Relaxed structures: amorphous Si79Zr21 oxynitride with 40% N

A learned potential made each cell by melting and quenching, and DFT then relaxed it at 0 K.

A cell of the glass, with its volume free (N26O39Si31Zr8), relaxed in r2SCAN+rVV10:
104
Lattice="10.9818 0 0 0 10.9818 0 0 0 10.9818" pbc="T T T"
Si 3.689 4.677 0.073
O 7.73 5.378 0.109
O 5.217 1.522 0.209
Si 1.074 10.957 0.173
O 9.368 2.883 0.303
Zr 0.554 5.08 0.405
O 5.16 5.253 0.404
Zr 7.111 1.816 0.586
N 1.35 9.351 0.622
N 10.847 7.09 0.916
Si 9.75 1.422 0.958
O 6.769 10.272 1.013
O 3.421 3.487 1.122
Zr 3.595 1.551 1.219
Si 6.566 5.126 1.227
O 4.144 9.409 1.163
Si 8.411 10.375 1.344
N 0.375 0.976 1.352
N 6.867 3.525 1.843
Si 2.608 9.162 1.799
O 9.023 8.974 1.866
Si 5.455 9.972 1.942
N 8.52 0.956 2.078
O 0.748 4.286 2.223
Si 10.091 7.756 2.294
N 6.771 6.281 2.463
O 2.613 7.66 2.453
O 5.017 0.447 2.621
N 2.451 10.621 2.697
Si 1.183 0.776 2.865
N 2.223 2.097 3.15
O 9.42 6.471 3.055
O 5.907 8.946 3.088
Si 1.6 3.702 3.498
Si 6.001 7.385 3.546
Si 6.935 3.489 3.559
O 10.917 8.388 3.562
Si 8.013 6.031 3.683
Si 2.978 6.656 3.711
N 2.918 4.859 3.831
O 0.148 0.466 4.047
O 5.621 4.353 3.988
O 4.53 6.975 4.032
O 6.903 1.996 4.203
Zr 3.763 0.743 4.261
N 8.151 4.464 4.395
N 7.233 7.176 4.719
Si 4.257 4.117 4.763
O 4.157 2.509 4.856
N 0.804 3.686 5.019
N 1.964 7.016 5.003
O 9.3 1.952 5.25
Zr 0.364 8.009 5.46
Si 0.245 0.013 5.604
Si 7.708 1.67 5.592
O 9.875 10.071 5.834
Si 10.639 2.752 5.875
N 1.472 9.845 5.864
N 4.246 10.796 5.991
Si 8.319 4.304 6.148
Zr 2.041 5.25 6.141
N 7.243 0.122 6.223
N 4.055 4.735 6.303
Si 7.304 7.177 6.423
O 0.378 1.369 6.503
N 7.342 2.976 6.664
Si 2.976 9.868 6.677
O 8.119 5.792 6.802
Si 8.492 10.055 6.758
N 9.833 3.901 6.907
O 0.136 6.323 6.877
O 3.599 8.416 6.946
O 8.227 8.462 6.853
Si 5.6 0.127 7.113
N 5.89 7.106 7.275
O 1.192 4.13 7.859
Si 10.723 5.039 7.861
N 5.4 1.506 7.97
Zr 4.82 5.5 8.032
Si 4.886 8.276 7.995
O 5.655 9.722 8.029
O 2.694 6.018 8.062
Si 6.518 2.662 8.169
O 2.71 10.403 8.208
O 9.023 10.598 8.191
O 2.376 2.001 8.377
O 6.382 4.271 8.668
Si 2.009 0.588 8.989
Si 2.103 3.434 9.054
N 4.317 7.417 9.342
O 7.52 2.335 9.54
O 3.64 3.996 9.483
N 10.235 5.201 9.45
Si 2.728 6.873 9.483
O 1.343 7.727 9.489
Si 9.874 10.424 9.525
N 0.442 0.197 9.566
Zr 8.507 4.22 9.782
O 10.119 8.87 9.927
O 1.233 3.37 10.382
O 2.561 0.623 10.632
Si 0.391 8.186 10.723
N 9.102 0.121 10.882
N 2.47 5.842 10.887

A cell of the glass, with its volume free (N24O36Si28Zr8), relaxed in r2SCAN+rVV10:
96
Lattice="10.7181 0 0 0 10.7181 0 0 0 10.7181" pbc="T T T"
O 1.163 1.777 0.295
N 9.775 3.599 0.329
O 1.709 7.67 0.331
O 6.131 0.027 0.474
O 6.001 8.141 0.625
N 0.413 9.99 0.589
Si 4.589 0.533 0.765
Si 4.323 8.413 0.782
O 7.41 2.329 1.09
O 8.683 5.913 1.068
Si 5.879 2.966 1.243
O 3.297 4.717 1.261
Si 0.519 0.782 1.429
Si 0.817 8.588 1.377
Si 8.973 2.746 1.538
N 3.845 9.926 1.568
O 4.786 1.83 1.702
Zr 7.877 0.056 1.755
N 9.642 1.234 1.83
O 3.85 7.226 1.799
Zr 7.591 7.435 1.753
O 10.224 7.768 1.954
Si 3.053 5.903 2.334
O 5.98 4.049 2.401
O 1.465 5.976 2.644
N 1.624 0.768 2.701
N 1.676 8.773 2.852
N 7.847 9.04 2.946
Si 2.696 10.164 2.922
O 8.753 3.539 3.005
O 6.728 6.513 3.197
O 7.044 0.915 3.437
Zr 0.517 7.376 3.67
O 3.604 5.503 3.829
Zr 6.938 4.733 3.974
O 0.445 3.16 4.322
Si 9.625 3.563 4.465
N 3.216 10.506 4.504
O 9.397 7.706 4.636
Zr 1.768 1.585 4.667
Si 7.872 8.631 4.657
Si 7.052 0.216 4.873
N 8.954 5.048 4.952
O 6.09 9.582 4.978
Si 3.116 6.127 5.246
O 3.315 2.63 5.336
O 3.653 7.626 5.296
O 8.406 10.068 5.289
O 8.908 2.434 5.396
O 1.442 6.395 5.525
N 5.81 4.088 5.606
Si 8.941 6.51 5.742
N 7.359 7.285 5.82
Zr 4.208 9.452 5.827
O 6.733 1.239 6.089
Si 4.232 3.619 6.158
N 0.807 0.777 6.342
O 3.435 5.055 6.396
O 1.004 8.748 6.363
Si 8.035 2.004 6.683
Si 0.94 7.221 6.928
N 9.986 6.766 7.106
Si 1.352 10.123 7.225
Si 6.27 4.045 7.276
Si 6.52 7.107 7.354
O 4.938 7.63 7.547
N 3.025 10.099 7.522
O 8.917 1.052 7.614
O 7.624 3.251 7.613
Si 10.532 1.141 7.691
N 4.84 3.127 7.735
O 6.478 5.55 7.782
O 5.584 10.279 8.18
O 0.225 2.599 8.303
N 2 7.105 8.32
N 7.589 7.853 8.467
Si 9.107 7.093 8.589
N 0.243 10.432 8.565
Si 3.791 7.356 8.805
Si 4.054 10.306 8.828
O 8.86 5.6 9.226
Si 4.364 2.627 9.303
N 10.269 7.933 9.539
O 2.986 3.633 9.617
Zr 6.741 9.373 9.624
Si 1.004 7.045 9.745
N 4.2 6.165 9.814
N 4.021 8.822 9.791
N 4.031 1.006 9.852
Si 10.155 9.662 9.902
Zr 0.893 3.313 9.971
O 0.471 5.524 10.211
N 8.526 9.904 10.42
N 5.288 3.544 10.463
Si 4.012 4.736 10.508
Si 9.508 5.19 10.647

A cell of the glass, with its volume free (N26O39Si31Zr8), relaxed in r2SCAN+rVV10:
104
Lattice="10.8363 0 0 0 10.8363 0 0 0 10.8363" pbc="T T T"
N 9.26 9.78 0.017
N 0.353 4.325 0.166
Si 3.525 2.6 0.3
Si 9.495 4.214 0.26
O 6.873 3.889 0.443
Zr 9.629 7.783 0.375
O 4.556 9.167 0.516
O 8.871 5.64 0.815
O 2.664 7.573 0.76
Si 8.181 10.776 0.799
O 6.832 9.9 0.972
N 1.097 10.427 0.985
Si 1.969 1.04 1.103
Si 7.453 2.437 1.124
N 2.923 3.969 1.211
N 3.665 1.362 1.498
O 8.954 3.202 1.53
Si 1.235 3.777 1.542
Zr 6.858 6.108 1.629
O 5.051 5.417 1.72
Si 3.696 8.386 1.699
N 0.958 2.139 1.923
O 8.148 7.774 2.02
O 6.364 1.78 2.14
O 8.79 0.478 2.191
N 10.675 8.173 2.18
Si 1.06 9.395 2.432
Si 3.936 4.521 2.467
Si 4.784 1.698 2.736
O 0.483 4.591 2.717
O 4.872 7.703 2.756
N 2.792 9.307 2.882
Zr 10.401 1.26 3.149
Si 9.306 7.92 3.224
O 7.138 4.643 3.332
N 4.752 3.294 3.379
Zr 9.481 4.518 3.401
O 3.129 5.271 3.648
N 0.489 10.337 3.7
O 4.345 0.685 3.916
N 9.2 6.457 4.008
O 9.013 2.585 4.095
O 8.879 9.017 4.324
Si 3.502 10.16 4.295
Si 6.069 3.865 4.373
Si 4.892 7.779 4.427
O 4.782 9.311 4.842
O 6.314 7.218 4.978
N 0.514 1.604 5.114
Si 3.508 5.381 5.245
O 8.329 0.445 5.292
O 3.729 7.017 5.293
Si 0.829 10.779 5.3
N 6.719 2.657 5.405
N 10.192 4.574 5.389
Si 8.313 2.052 5.489
N 5.235 4.873 5.633
Si 9.277 5.943 5.607
Si 8.951 9.851 5.685
N 2.474 10.358 5.683
O 7.819 5.366 6.084
Zr 0.538 3.248 6.201
N 2.375 4.622 6.226
Si 6.401 6.116 6.203
O 10.476 10.048 6.243
O 9.726 7.087 6.62
O 7.921 9.229 6.821
O 9.186 2.386 6.867
Zr 5.52 2.485 7.119
Si 2.996 10.681 7.336
N 4.656 0.424 7.402
O 2.021 1.143 7.664
O 7.126 0.929 7.805
N 6.561 6.923 7.764
O 3.953 3.382 7.946
Si 2.654 4.36 7.879
O 1.003 7.728 7.911
Si 10.368 7.209 8.089
Si 7.563 8.297 8.106
Si 6.025 10.643 8.073
N 1.058 3.396 8.377
O 2.772 9.615 8.512
O 6.743 3.233 8.571
O 9.006 7.908 8.845
Zr 8.795 1.824 8.89
Si 1.284 1.739 8.999
O 4.306 7.486 9.021
N 2.307 5.523 9.081
O 10.417 5.866 9.059
N 6.507 9.389 9.068
Si 5.662 6.711 9.254
N 10.714 0.804 9.402
Si 0.823 4.806 9.439
Zr 2.409 7.797 9.431
O 5.347 5.173 9.561
O 9.077 3.612 9.673
Si 5.987 3.771 9.888
O 0.437 8.608 10.182
O 4.888 2.693 10.323
N 2.254 1.791 10.369
Si 0.009 10.232 10.451
N 7.813 1.356 10.719
N 6.526 7.296 10.662
Si 6.06 8.957 10.764

A cell of the glass, with its volume free (N26O39Si31Zr8), relaxed in r2SCAN+rVV10:
104
Lattice="11.0753 0 0 0 11.0753 0 0 0 11.0753" pbc="T T T"
Si 9.291 6.402 0.107
O 7.758 5.76 0.153
Zr 6.591 7.591 0.323
O 9.759 3.689 0.408
O 10.355 1.206 0.469
N 3.685 11.062 0.59
Si 0.293 9.731 0.99
O 7.757 1.969 1.114
Si 9.376 2.247 1.134
Si 3.405 7.045 1.069
O 0.508 8.127 1.136
Zr 5.892 10.981 1.064
O 2.201 5.965 1.228
O 9.75 9.901 1.175
N 4.944 6.366 1.253
Si 2.348 4.348 1.431
N 10.169 5.963 1.607
N 5.335 8.999 1.554
O 6.282 4.178 1.712
Si 2.637 0.131 1.89
Si 10.46 4.276 1.866
O 1.208 10.481 2.069
O 5.465 1.749 2.157
Si 6.737 2.738 2.17
O 0.944 4.031 2.196
O 7.576 7.755 2.151
O 3.016 8.056 2.325
O 3.713 4.182 2.392
Si 5.126 5.128 2.37
Si 0.043 7.181 2.367
O 2.546 1.6 2.542
N 9.733 2.89 2.706
Si 6.615 8.862 2.801
N 7.014 10.494 2.757
Si 4.218 8.974 2.876
O 3.61 10.504 3.137
O 7.311 2.841 3.67
Zr 4.149 1.579 3.758
O 5.577 5.443 3.926
N 0.198 7.526 3.898
Si 8.815 2.286 4.031
N 5.38 8.533 4.052
O 8.623 0.711 4.237
Si 7.185 10.969 4.372
N 5.717 0.599 4.884
N 7.489 9.538 5.319
O 9.23 2.756 5.522
O 7.721 4.98 5.51
Si 6.127 5.471 5.495
Si 0.177 7.864 5.521
N 3.908 2.272 5.615
Si 6.076 8.589 5.626
O 2.15 4.401 5.687
O 10.483 4.934 5.684
Si 9.055 4.301 6.148
O 1.182 9.065 6.206
Si 4.927 1.029 6.341
Si 3.509 3.738 6.338
N 6.177 7.037 6.316
N 9.77 8.163 6.323
N 5.053 4.565 6.446
Si 0.856 5.047 6.505
Si 8.742 9.487 6.522
N 0.99 6.712 6.633
O 3.569 0.02 6.684
O 9.202 11.044 6.819
O 5.341 9.403 6.901
Si 1.446 8.103 7.539
Si 3.878 9.81 7.58
N 6.021 1.066 7.663
N 8.973 3.84 7.748
Zr 9.347 1.729 7.782
O 0.737 4.25 7.904
N 3.069 8.387 8.032
N 8.028 8.948 8.012
N 3.37 3.619 8.052
Si 6.215 6.933 8.086
Si 4.822 4.477 8.208
Zr 9.563 7.491 8.41
O 7.606 6.163 8.456
N 4.751 6.095 8.668
O 0.345 8.22 8.736
Zr 6.623 10.094 8.787
N 11.023 1.64 8.935
Si 6.279 2.069 8.996
N 6.08 3.735 9.08
O 4.343 10.377 9.078
Zr 1.721 3.059 9.199
Si 4.072 7.553 9.221
N 5.739 8.166 9.271
O 2.688 1.299 9.412
O 7.922 1.973 9.356
Zr 8.116 4.36 9.471
O 9.445 10.633 9.747
O 9.867 5.754 9.783
Si 3.859 0.527 10.104
Si 10.772 0.473 10.105
O 5.427 1.246 10.237
O 3.296 7.67 10.641
N 8.916 7.96 10.614
O 0.749 10.405 10.639
Si 8.83 9.618 10.915
N 7.168 9.955 10.858
O 2.295 3.654 11.054

A cell of the glass, with its volume free (N26O39Si31Zr8), relaxed in r2SCAN+rVV10:
104
Lattice="10.959 0 0 0 10.959 0 0 0 10.959" pbc="T T T"
O 2.72 3.464 0.29
O 0.14 3.823 0.338
Si 2.532 7.289 0.27
O 9.497 1.575 0.385
O 1.632 5.915 0.623
O 5.631 8.658 0.772
O 5.976 5.765 1.126
N 9.771 8.426 1.065
Zr 6.597 10.584 1.146
O 3.003 0.945 1.158
Si 0.416 8.969 1.25
Zr 9.447 5.045 1.367
O 5.583 1.476 1.537
N 3.324 7.698 1.722
O 0.572 10.554 1.653
Si 9.132 1.914 2.015
N 8.474 3.463 2.038
Si 4.791 8.479 2.215
Si 8.739 8.234 2.431
O 7.593 9.323 2.371
N 8.206 6.533 2.496
N 7.854 0.972 2.617
Si 6.472 6.155 2.616
O 0.898 8.255 2.619
O 4.924 10.132 2.55
O 10.635 1.769 2.667
Zr 6.484 3.027 2.695
Zr 4.049 1.021 2.78
O 4.186 3.139 2.912
Si 0.469 0.412 3.036
Si 2.326 7.726 3.094
N 10.553 5.412 3.279
N 5.545 7.409 3.315
O 1.951 0.845 3.714
N 6.503 4.846 3.705
Si 9.274 6.31 3.944
N 9.521 8.019 3.946
O 1.76 3.88 4.004
O 2.042 6.408 3.995
N 3.28 8.68 4.102
Si 3.363 3.711 4.223
O 10.644 10.489 4.154
Si 7.684 0.982 4.328
Si 0.901 5.257 4.34
N 6.224 1.887 4.575
O 9.073 1.729 4.784
O 3.99 5.057 4.787
Si 10.419 9.045 4.916
Zr 4.471 6.97 5.077
O 7.669 10.57 5.198
N 3.576 2.352 5.323
Si 6.917 5.187 5.329
N 8.636 5.547 5.331
Si 2.209 1.237 5.396
O 0.918 8.563 5.392
Si 2.425 9.156 5.429
O 0.696 1.695 5.823
Si 5.361 2.539 5.982
N 0.492 5.444 6.049
N 2.639 10.715 6.044
Si 10.045 1.848 6.073
N 6.121 6.513 6.151
O 9.6 9.185 6.309
N 6.125 4.032 6.38
Si 9.806 5.015 6.494
Si 8.469 10.283 6.586
N 9.695 3.316 6.726
O 3.17 8.388 6.738
O 9.383 0.675 7.095
Si 5.594 5.405 7.421
O 5.25 1.937 7.482
O 3.935 5.623 7.462
Si 3.001 9.959 7.62
Zr 1.92 5.957 7.695
N 7.486 10.154 7.898
N 9.16 5.203 8.124
N 4.523 10.503 8.05
Si 9.076 3.47 8.297
O 0.96 7.416 8.491
Si 5.988 9.864 8.636
N 1.73 10.064 8.603
O 7.78 2.574 8.708
Si 4.865 1.046 8.774
N 6.402 5.572 8.912
O 5.657 8.381 9.001
O 10.2 2.567 9.127
Zr 8.216 0.678 9.197
O 1.558 4.675 9.173
Si 8.089 5.878 9.31
Si 0.851 8.873 9.275
O 10.189 9.246 9.477
O 3.67 1.734 9.596
N 6.157 0.372 9.763
N 8.04 7.41 10.011
O 3.582 6.865 10.091
Zr 5.648 6.932 10.342
O 1.141 1.535 10.48
Si 8.997 8.676 10.475
Si 10.741 2.346 10.601
O 8.601 4.89 10.55
O 8.161 10.119 10.744
Si 1.607 4.532 10.776
Si 2.685 1.875 10.853
N 1.368 8.495 10.898

A cell of the glass, with its volume free (N24O36Si28Zr8), relaxed in r2SCAN+rVV10:
96
Lattice="10.6063 0 0 0 10.6063 0 0 0 10.6063" pbc="T T T"
O 6.008 3.374 0.037
N 4.614 0.886 0.187
N 2.157 6.281 0.166
O 10.428 7.657 0.228
N 3.345 3.464 0.318
Si 3.147 1.735 0.382
Si 8.786 7.878 0.383
Si 6.014 1.773 0.488
O 9.584 1.042 0.825
O 4.007 8.175 0.818
N 7.987 6.436 0.89
Zr 0.742 9.918 1.07
O 2.083 1.025 1.341
N 8.934 9.151 1.431
Zr 2.316 4.725 1.583
O 6.346 2.024 2.064
O 1.755 8.633 2.229
Si 3.243 8.027 2.3
Si 9.262 1.096 2.491
Si 8.064 5.928 2.47
O 3.416 6.39 2.651
O 6.362 8.913 2.749
N 8.84 2.764 2.765
Si 7.963 9.196 2.754
N 0.144 0.48 2.93
N 1.067 3.685 2.934
N 6.814 4.786 2.85
Si 7.145 3.085 3.004
N 9.558 5.468 3.212
N 8.142 0.143 3.426
Si 10.041 3.834 3.422
O 3.564 3.876 3.418
O 8.215 7.415 3.5
O 3.966 8.805 3.527
Zr 5.014 5.296 3.779
Si 1.214 0.58 4.087
Si 5.479 8.816 4.115
Si 2.178 3.388 4.219
O 6.59 2.612 4.486
Si 9.353 6.591 4.548
O 5.775 7.238 4.645
N 2.209 1.758 4.817
O 10.028 3.434 5.005
Zr 7.455 0.906 5.283
N 5.871 9.904 5.322
N 1.457 10.06 5.269
O 1.974 4.461 5.439
N 10.181 7.765 5.367
N 5.442 5.012 5.699
N 8.799 5.696 5.876
Si 0.728 8.733 6.022
O 9.225 0.646 6.174
Si 5.732 6.58 6.245
Si 2.255 0.635 6.269
Si 9.272 4.095 6.314
O 4.345 7.291 6.637
O 1.989 7.956 6.605
O 5.981 1.241 6.826
N 7.979 3.159 6.827
Zr 6.069 3.301 6.762
Si 5.191 10.387 6.831
Si 1.652 4.432 7.038
N 3.553 0.066 7.154
O 1.09 1.079 7.347
O 8.123 9.255 7.286
Zr 9.226 7.055 7.431
O 10.578 9.25 7.416
N 10.601 4.236 7.47
N 6.814 6.989 7.511
Si 3.008 7.142 7.472
Si 9.38 10.344 7.473
O 2.474 3.167 7.65
O 2.508 5.642 7.71
Si 6.934 8.577 8.245
N 5.596 9.566 8.301
O 5.084 3.919 8.429
Si 1.571 2.117 8.491
O 0.308 6.834 8.518
O 8.701 5.264 8.758
O 9.337 0.445 8.917
O 3.41 7.795 8.941
Si 9.962 4.018 9.157
Zr 3.712 10.083 9.33
O 2.643 1.349 9.423
O 0.495 2.726 9.472
N 7.919 7.953 9.505
O 8.756 3.021 9.734
Zr 7.05 5.963 9.657
Si 4.694 4.126 10
Si 8.76 1.443 10.065
Si 0.63 6.465 10.055
O 1.89 9.614 10.118
O 7.231 1.02 10.343
N 4.906 5.81 10.267
O 0.027 4.968 10.384
Si 3.656 6.942 10.359
